Relaxed crystal structures

BeAl2SiN4 (Pmn21), no spin, relaxed in r2SCAN+rVV10:
{"group": "Pmn2_1", "cell": {"a": 5.991, "b": 5.183, "c": 4.818}, "sites": [["Al", "4b", 0.2505, 0.3276, 0], ["Be", "2a", 0, 0.8407, 0.0056], ["Si", "2a", 0, 0.1632, 0.5034], ["N", "4b", 0.2436, 0.3228, 0.3928], ["N", "2a", 0, 0.851, 0.3733], ["N", "2a", 0, 0.1569, 0.8662]]}
